Relaxed structures from a DFT study of Si on Sb's site at the antiphase boundary on (110) in GaSb (F-43m)

They can include metastable forms, forms that only their symmetry keeps from distorting, and reference structures, such as a clean host or a free molecule. Many lattices were held, and may come from another functional. Learned potentials proposed many of the starting structures, and made any amorphous part.

A periodic cell with the fault and a point defect at one site (64 Ga, 63 Sb and 1 Si atoms, charge -1), relaxed in r2SCAN:
128
Lattice="8.673 -6.1327 0 8.673 6.1327 0 0 0 34.7238" pbc="T T T"
Ga 6.502 -3.032 1.109
Ga 10.843 -3.031 1.128
Sb 4.339 -1.488 1.095
Sb 8.672 -1.496 1.095
Sb 13.012 -1.495 1.096
Ga 6.509 3.101 1.109
Ga 10.843 3.11 1.101
Sb 8.672 4.644 1.095
Ga 8.684 -6.088 3.274
Sb 6.501 -4.559 3.281
Sb 10.842 -4.543 3.309
Ga 4.328 0.045 3.275
Ga 8.677 0.029 3.279
Ga 13.008 0.028 3.28
Sb 6.51 1.574 3.28
Sb 10.843 1.57 3.263
Ga 6.498 -2.975 5.434
Sb 8.708 -1.508 5.439
Sb 12.977 -1.509 5.44
Ga 6.515 3.158 5.434
Ga 10.843 3.154 5.404
Sb 4.329 -1.443 5.464
Sb 8.684 4.689 5.464
Ga 10.843 -3.126 5.592
Si 2.17 1.517 7.517
Sb 6.459 1.477 7.503
Sb 10.842 1.493 7.497
Sb 15.227 1.478 7.503
Ga 8.653 -0.052 7.673
Ga 13.032 -0.051 7.673
Ga 0.196 0.095 7.669
Ga 4.142 0.095 7.67
Ga 8.706 -1.513 9.619
Ga 12.978 -1.513 9.619
Ga 4.323 -1.433 9.574
Ga 8.687 4.699 9.574
Sb 10.842 -3.123 9.674
Sb 6.489 -3.003 9.801
Sb 6.521 3.13 9.801
Sb 10.842 3.117 9.82
Sb 4.336 -0.057 11.88
Sb 8.678 -0.073 11.88
Sb 13.005 -0.073 11.88
Ga 2.169 1.483 11.86
Ga 6.512 1.468 11.892
Ga 10.841 1.462 11.908
Ga 15.171 1.468 11.891
Sb 8.674 6.076 11.879
Sb 10.842 -3.114 14.044
Sb 6.501 -3.114 14.062
Ga 4.34 -1.567 14.058
Ga 8.673 -1.578 14.059
Ga 13.01 -1.577 14.061
Sb 6.508 3.02 14.062
Sb 10.841 3.028 14.064
Ga 8.67 4.566 14.056
Sb 4.337 -0.045 16.242
Sb 8.674 -0.048 16.239
Sb 13.009 -0.047 16.24
Ga 2.168 1.493 16.218
Ga 6.506 1.491 16.232
Ga 10.841 1.493 16.23
Ga 15.177 1.491 16.232
Sb 8.673 6.088 16.241
Sb 6.504 -3.112 18.41
Sb 10.842 -3.114 18.404
Ga 4.336 -1.574 18.411
Ga 8.674 -1.576 18.409
Ga 13.009 -1.575 18.411
Sb 6.505 3.021 18.41
Sb 10.842 3.019 18.411
Ga 8.674 4.558 18.41
Sb 4.336 -0.044 20.589
Sb 8.673 -0.046 20.588
Sb 13.009 -0.046 20.589
Ga 2.168 1.494 20.58
Ga 6.505 1.493 20.583
Ga 10.841 1.493 20.584
Ga 15.178 1.493 20.583
Sb 8.673 6.088 20.588
Ga 4.336 -1.6 22.746
Ga 8.673 -1.602 22.745
Ga 13.01 -1.601 22.746
Ga 8.673 4.532 22.745
Sb 6.504 -3.133 22.771
Sb 10.841 -3.133 22.77
Sb 6.505 3 22.771
Sb 10.841 3 22.771
Sb 8.673 -6.102 24.859
Sb 4.337 0.031 24.86
Sb 8.674 0.03 24.859
Sb 13.01 0.03 24.86
Ga 6.505 -4.544 25.042
Ga 10.842 -4.544 25.042
Ga 6.505 1.588 25.042
Ga 10.842 1.589 25.042
Ga 6.505 -3.128 27.021
Ga 10.841 -3.129 27.022
Ga 6.505 3.004 27.021
Ga 10.842 3.005 27.02
Sb 4.337 -1.57 27.203
Sb 8.673 -1.571 27.202
Sb 13.01 -1.571 27.203
Sb 8.673 4.563 27.202
Ga 8.674 -6.071 29.318
Sb 6.505 -4.539 29.291
Sb 10.841 -4.538 29.294
Ga 4.336 0.064 29.318
Ga 8.673 0.061 29.318
Ga 13.01 0.063 29.318
Sb 6.506 1.594 29.291
Sb 10.841 1.594 29.289
Ga 6.504 -3.031 31.48
Ga 10.842 -3.033 31.486
Sb 4.336 -1.492 31.472
Sb 8.674 -1.494 31.473
Sb 13.01 -1.494 31.472
Ga 6.505 3.102 31.48
Ga 10.842 3.1 31.478
Sb 8.674 4.639 31.472
Sb 10.842 1.574 33.649
Ga 8.675 -6.095 33.651
Sb 6.505 -4.559 33.65
Sb 10.842 -4.556 33.662
Ga 4.336 0.039 33.651
Ga 8.673 0.036 33.652
Ga 13.011 0.036 33.652
Sb 6.506 1.574 33.65

A periodic cell with the fault and a point defect at one site (64 Ga, 63 Sb and 1 Si atoms, charge -1), relaxed in r2SCAN:
128
Lattice="8.673 -6.1327 0 8.673 6.1327 0 0 0 34.7238" pbc="T T T"
Ga 6.515 -3.014 1.109
Ga 10.832 -3.014 1.109
Sb 4.332 -1.486 1.107
Sb 8.673 -1.469 1.132
Sb 13.015 -1.486 1.107
Ga 6.508 3.103 1.113
Ga 10.839 3.103 1.113
Sb 8.673 4.643 1.09
Ga 8.673 -6.069 3.252
Sb 6.516 -4.523 3.288
Sb 10.831 -4.523 3.288
Ga 4.328 0.074 3.275
Ga 13.019 0.074 3.275
Sb 6.537 1.547 3.264
Sb 10.81 1.547 3.264
Ga 8.673 -0.07 3.427
Ga 6.686 -2.857 5.391
Ga 10.66 -2.857 5.391
Sb 4.377 -1.488 5.414
Si 8.673 -1.462 5.411
Sb 12.969 -1.488 5.414
Ga 6.483 3.137 5.392
Ga 10.863 3.137 5.392
Sb 8.673 4.657 5.416
Sb 6.516 -4.599 7.449
Sb 10.83 -4.599 7.449
Ga 8.673 -0.173 7.477
Sb 6.53 1.465 7.472
Sb 10.816 1.465 7.472
Ga 4.321 -0.029 7.642
Ga 13.025 -0.028 7.642
Ga 8.673 6.104 7.663
Ga 4.33 -1.478 9.605
Ga 8.673 -1.453 9.562
Ga 13.016 -1.478 9.605
Ga 8.673 4.653 9.617
Sb 6.51 -3.024 9.804
Sb 10.837 -3.024 9.804
Sb 6.509 3.09 9.798
Sb 10.837 3.091 9.798
Sb 4.335 -0.07 11.887
Sb 8.673 -0.069 11.864
Sb 13.012 -0.07 11.887
Ga 2.172 1.468 11.905
Ga 6.506 1.461 11.906
Ga 10.841 1.461 11.906
Ga 15.175 1.468 11.905
Sb 8.673 6.071 11.889
Sb 6.506 -3.112 14.07
Sb 10.841 -3.112 14.07
Ga 4.337 -1.576 14.068
Ga 8.674 -1.573 14.05
Ga 13.01 -1.576 14.068
Sb 6.505 3.019 14.069
Sb 10.842 3.018 14.069
Ga 8.674 4.557 14.065
Sb 8.674 -0.05 16.238
Sb 4.337 -0.048 16.248
Sb 13.011 -0.048 16.248
Ga 2.168 1.489 16.24
Ga 6.507 1.488 16.239
Ga 10.841 1.488 16.239
Ga 15.18 1.489 16.239
Sb 8.674 6.083 16.247
Sb 6.506 -3.115 18.417
Sb 10.842 -3.115 18.417
Ga 4.337 -1.578 18.418
Ga 8.674 -1.578 18.412
Ga 13.011 -1.578 18.418
Sb 6.506 3.017 18.417
Sb 10.842 3.017 18.417
Ga 8.674 4.554 18.418
Sb 4.337 -0.048 20.596
Sb 8.674 -0.049 20.592
Sb 13.011 -0.048 20.596
Ga 2.169 1.491 20.591
Ga 6.506 1.49 20.591
Ga 10.842 1.49 20.591
Ga 15.179 1.491 20.591
Sb 8.674 6.085 20.595
Sb 6.506 -3.135 22.778
Sb 10.842 -3.135 22.778
Ga 4.337 -1.604 22.753
Ga 8.674 -1.603 22.751
Ga 13.011 -1.604 22.753
Sb 6.506 2.997 22.777
Sb 10.842 2.997 22.778
Ga 8.674 4.53 22.752
Sb 8.674 -6.103 24.865
Sb 4.337 0.029 24.865
Sb 8.674 0.029 24.866
Sb 13.011 0.029 24.865
Ga 6.506 -4.545 25.049
Ga 10.843 -4.545 25.05
Ga 6.506 1.587 25.05
Ga 10.843 1.587 25.05
Ga 6.506 -3.128 27.027
Ga 10.842 -3.127 27.027
Ga 6.506 3.005 27.027
Ga 10.842 3.005 27.027
Sb 4.338 -1.57 27.209
Sb 8.674 -1.57 27.211
Sb 13.011 -1.57 27.209
Sb 8.674 4.562 27.208
Ga 8.674 -6.07 29.324
Sb 6.507 -4.536 29.296
Sb 10.841 -4.536 29.296
Ga 4.337 0.066 29.325
Ga 8.674 0.062 29.33
Ga 13.011 0.066 29.325
Sb 6.506 1.596 29.296
Sb 10.842 1.596 29.296
Ga 6.506 -3.027 31.485
Ga 10.841 -3.027 31.485
Sb 4.337 -1.49 31.477
Sb 8.674 -1.488 31.488
Sb 13.011 -1.49 31.477
Ga 6.505 3.104 31.486
Ga 10.843 3.104 31.485
Sb 8.674 4.642 31.478
Ga 8.674 -6.085 33.654
Sb 10.844 -4.55 33.655
Sb 6.504 -4.55 33.655
Ga 4.333 0.039 33.66
Ga 8.674 0.041 33.676
Ga 13.014 0.039 33.66
Sb 6.504 1.576 33.654
Sb 10.844 1.576 33.654

A periodic cell with the fault and a point defect at one site (64 Ga, 63 Sb and 1 Si atoms, charge -1), relaxed in r2SCAN:
128
Lattice="8.673 -6.1327 0 8.673 6.1327 0 0 0 34.7238" pbc="T T T"
Ga 6.498 -2.987 1.109
Sb 4.328 -1.451 1.116
Sb 8.707 -1.515 1.092
Sb 12.979 -1.515 1.092
Ga 6.515 3.145 1.109
Ga 10.843 3.138 1.084
Sb 8.684 4.681 1.116
Ga 10.843 -3.133 1.263
Ga 8.854 -5.945 3.236
Sb 6.548 -4.569 3.239
Si 10.843 -4.55 3.237
Ga 8.653 0.05 3.236
Ga 13.032 0.051 3.236
Ga 4.159 0.188 3.236
Sb 6.465 1.564 3.239
Sb 10.843 1.576 3.238
Ga 10.844 -3.109 5.194
Ga 6.499 -2.965 5.351
Sb 8.709 -1.499 5.389
Sb 12.978 -1.499 5.389
Sb 4.328 -1.435 5.365
Ga 6.515 3.168 5.351
Ga 10.843 3.159 5.376
Sb 8.684 4.698 5.365
Sb 2.17 1.51 7.434
Sb 6.51 1.5 7.456
Sb 10.843 1.497 7.473
Sb 15.176 1.501 7.456
Ga 4.329 -0.051 7.64
Ga 8.677 -0.063 7.637
Ga 13.009 -0.064 7.637
Ga 8.685 6.083 7.639
Ga 4.342 -1.475 9.614
Ga 8.674 -1.482 9.615
Ga 13.013 -1.482 9.615
Ga 8.671 4.659 9.614
Sb 6.504 -3.04 9.804
Sb 10.843 -3.039 9.789
Sb 6.509 3.093 9.804
Sb 10.843 3.104 9.809
Sb 4.338 -0.069 11.894
Sb 8.675 -0.071 11.892
Sb 13.011 -0.071 11.892
Ga 2.17 1.464 11.902
Ga 6.507 1.461 11.913
Ga 10.843 1.463 11.911
Ga 15.179 1.461 11.913
Sb 8.675 6.064 11.894
Sb 6.506 -3.116 14.075
Sb 10.843 -3.118 14.07
Ga 4.337 -1.578 14.074
Ga 8.675 -1.579 14.072
Ga 13.01 -1.578 14.073
Sb 6.506 3.017 14.075
Sb 10.843 3.016 14.076
Ga 8.675 4.554 14.073
Ga 2.169 1.486 16.244
Ga 6.506 1.486 16.246
Ga 10.842 1.485 16.247
Ga 15.179 1.486 16.246
Sb 4.337 -0.052 16.254
Sb 8.674 -0.053 16.253
Sb 13.01 -0.052 16.254
Sb 8.674 6.081 16.253
Sb 6.505 -3.119 18.423
Sb 10.841 -3.119 18.422
Ga 4.337 -1.581 18.426
Ga 8.673 -1.582 18.425
Ga 13.01 -1.581 18.426
Sb 6.505 3.014 18.423
Sb 10.841 3.014 18.424
Ga 8.673 4.552 18.425
Sb 4.336 -0.05 20.601
Sb 8.673 -0.051 20.601
Sb 13.009 -0.051 20.601
Ga 2.168 1.488 20.599
Ga 6.505 1.488 20.598
Ga 10.841 1.488 20.599
Ga 15.177 1.488 20.598
Sb 8.673 6.082 20.601
Sb 6.504 -3.137 22.783
Sb 10.84 -3.137 22.785
Ga 4.336 -1.605 22.76
Ga 8.672 -1.605 22.76
Ga 13.009 -1.605 22.76
Sb 6.504 2.995 22.783
Sb 10.84 2.996 22.783
Ga 8.672 4.528 22.76
Sb 8.672 -6.103 24.87
Sb 4.335 0.029 24.87
Sb 8.672 0.029 24.871
Sb 13.009 0.028 24.871
Ga 6.504 -4.546 25.057
Ga 10.841 -4.546 25.061
Ga 6.504 1.587 25.057
Ga 10.841 1.586 25.056
Ga 6.504 -3.126 27.034
Ga 10.841 -3.128 27.04
Ga 6.505 3.006 27.034
Ga 10.841 3.006 27.033
Sb 4.336 -1.569 27.214
Sb 8.673 -1.57 27.214
Sb 13.009 -1.57 27.215
Sb 8.673 4.564 27.214
Ga 8.674 -6.066 29.331
Sb 6.505 -4.534 29.301
Sb 10.841 -4.532 29.312
Ga 4.335 0.068 29.33
Ga 8.672 0.065 29.331
Ga 13.01 0.066 29.331
Sb 6.505 1.598 29.301
Sb 10.841 1.598 29.301
Ga 6.502 -3.028 31.494
Ga 10.842 -3.027 31.511
Sb 4.339 -1.483 31.483
Sb 8.672 -1.491 31.483
Sb 13.012 -1.49 31.482
Ga 6.509 3.105 31.494
Ga 10.842 3.114 31.487
Sb 8.672 4.649 31.483
Sb 10.842 1.58 33.649
Ga 8.683 -6.078 33.661
Sb 6.501 -4.55 33.666
Sb 10.842 -4.533 33.692
Ga 8.677 0.039 33.665
Ga 13.007 0.039 33.666
Ga 4.327 0.055 33.661
Sb 6.51 1.583 33.666

A periodic cell with the fault and a point defect at one site (64 Ga, 63 Sb and 1 Si atoms, charge -1), relaxed in r2SCAN:
128
Lattice="8.673 -6.1327 0 8.673 6.1327 0 0 0 34.7238" pbc="T T T"
Ga 6.685 -2.875 1.069
Ga 10.663 -2.876 1.069
Sb 4.379 -1.499 1.066
Si 8.674 -1.48 1.066
Sb 12.969 -1.499 1.066
Ga 6.483 3.121 1.069
Ga 10.864 3.121 1.069
Sb 8.674 4.645 1.066
Ga 8.673 -0.068 3.041
Ga 8.673 -6.064 3.221
Sb 6.515 -4.519 3.189
Sb 10.832 -4.519 3.189
Ga 4.328 0.077 3.197
Ga 13.02 0.076 3.197
Sb 6.537 1.549 3.212
Sb 10.81 1.549 3.212
Sb 8.673 -1.446 5.346
Ga 6.509 3.128 5.346
Ga 10.838 3.128 5.346
Ga 6.515 -2.987 5.352
Ga 10.832 -2.987 5.352
Sb 4.331 -1.466 5.374
Sb 13.016 -1.466 5.374
Sb 8.674 4.664 5.39
Sb 2.171 1.503 7.467
Sb 6.504 1.495 7.468
Sb 10.843 1.495 7.468
Sb 15.176 1.502 7.467
Ga 4.333 -0.062 7.642
Ga 8.674 -0.061 7.624
Ga 13.014 -0.062 7.641
Ga 8.674 6.081 7.649
Ga 4.337 -1.479 9.621
Ga 8.674 -1.478 9.608
Ga 13.01 -1.479 9.621
Ga 8.674 4.655 9.622
Sb 6.506 -3.036 9.812
Sb 10.841 -3.035 9.812
Sb 6.505 3.096 9.81
Sb 10.842 3.096 9.81
Sb 4.337 -0.069 11.898
Sb 8.674 -0.071 11.891
Sb 13.01 -0.07 11.898
Ga 2.169 1.462 11.92
Ga 6.506 1.462 11.918
Ga 10.841 1.462 11.918
Ga 15.179 1.462 11.919
Sb 8.674 6.062 11.9
Sb 6.505 -3.116 14.081
Sb 10.842 -3.116 14.081
Ga 4.337 -1.578 14.08
Ga 8.674 -1.578 14.076
Ga 13.01 -1.578 14.08
Sb 6.505 3.016 14.081
Sb 10.842 3.016 14.081
Ga 8.674 4.554 14.081
Sb 4.337 -0.052 16.259
Sb 8.674 -0.052 16.256
Sb 13.01 -0.052 16.259
Ga 2.169 1.486 16.254
Ga 6.505 1.485 16.253
Ga 10.842 1.485 16.253
Ga 15.179 1.486 16.254
Sb 8.674 6.081 16.259
Sb 6.505 -3.118 18.429
Sb 10.842 -3.118 18.429
Ga 4.337 -1.581 18.433
Ga 8.673 -1.581 18.431
Ga 13.01 -1.581 18.433
Sb 6.505 3.014 18.429
Sb 10.842 3.014 18.429
Ga 8.673 4.551 18.432
Sb 4.337 -0.05 20.607
Sb 8.673 -0.051 20.607
Sb 13.01 -0.05 20.607
Ga 2.168 1.488 20.606
Ga 6.505 1.488 20.606
Ga 10.841 1.488 20.606
Ga 15.178 1.488 20.606
Sb 8.673 6.082 20.606
Sb 6.505 -3.136 22.788
Sb 10.842 -3.136 22.789
Ga 4.337 -1.604 22.768
Ga 8.673 -1.604 22.769
Ga 13.01 -1.604 22.768
Sb 6.505 2.996 22.789
Sb 10.842 2.996 22.789
Ga 8.673 4.528 22.766
Sb 8.673 -6.103 24.875
Sb 4.336 0.03 24.877
Sb 8.673 0.028 24.882
Sb 13.01 0.03 24.877
Ga 6.506 -4.545 25.064
Ga 10.841 -4.545 25.064
Ga 6.505 1.587 25.065
Ga 10.841 1.587 25.064
Ga 6.507 -3.125 27.04
Ga 10.84 -3.125 27.04
Ga 6.505 3.006 27.041
Ga 10.843 3.007 27.041
Sb 4.337 -1.569 27.22
Sb 8.673 -1.567 27.23
Sb 13.01 -1.569 27.22
Sb 8.674 4.564 27.219
Ga 8.674 -6.059 29.333
Sb 6.504 -4.53 29.306
Sb 10.844 -4.53 29.306
Ga 4.334 0.065 29.34
Ga 13.014 0.065 29.34
Sb 6.504 1.596 29.306
Sb 10.843 1.596 29.306
Ga 8.674 0.067 29.356
Ga 6.515 -3.014 31.494
Ga 10.832 -3.014 31.494
Sb 4.332 -1.485 31.494
Sb 8.674 -1.468 31.52
Sb 13.015 -1.485 31.494
Ga 6.509 3.103 31.499
Ga 10.839 3.103 31.498
Sb 8.674 4.645 31.477
Ga 8.674 -6.06 33.637
Sb 6.515 -4.517 33.674
Sb 10.832 -4.517 33.674
Ga 4.329 0.08 33.661
Ga 13.019 0.08 33.661
Sb 6.538 1.552 33.651
Sb 10.81 1.552 33.651
Ga 8.674 -0.066 33.816
